Relaxed crystal structures

CeV2O5 (Cmcm), relaxed in r2SCAN:
{"group": "Cmcm", "cell": {"a": 4.03, "b": 9.405, "c": 9.45}, "sites": [["Ce", "4c", 0, 0.0369, 0.25], ["V", "8f", 0, 0.3455, 0.0532], ["O", "4c", 0, 0.2976, 0.25], ["O", "8f", 0, 0.1592, 0.5374], ["O", "8f", 0, 0.4506, 0.6192]]}

CeV2O5 (Pbam), relaxed in r2SCAN:
{"group": "Pbam", "cell": {"a": 7.593, "b": 8.71, "c": 5.734}, "sites": [["Ce", "4g", 0.1463, 0.1746, 0], ["V", "4f", 0, 0.5, 0.255], ["V", "4h", 0.3823, 0.3625, 0.5], ["O", "4e", 0, 0, 0.282], ["O", "4g", 0.1635, 0.447, 0], ["O", "4h", 0.1667, 0.429, 0.5], ["O", "8i", 0.4034, 0.2138, 0.2541]]}

V8O (P42/mnm), relaxed in r2SCAN:
{"group": "P4_2/mnm", "cell": {"a": 8.678, "c": 2.961}, "sites": [["V", "4f", 0.1556, 0.1556, 0], ["V", "4f", 0.3808, 0.3808, 0], ["V", "8i", 0.1179, 0.6285, 0], ["O", "2a", 0, 0, 0]]}

Tb2V2O7 (Fd-3m), relaxed in r2SCAN:
{"group": "Fd-3m", "origin": 2, "cell": {"a": 10.023}, "sites": [["Tb", "16c", 0, 0, 0], ["V", "16d", 0.5, 0.5, 0.5], ["O", "8a", 0.125, 0.125, 0.125], ["O", "48f", 0.4208, 0.125, 0.125]]}
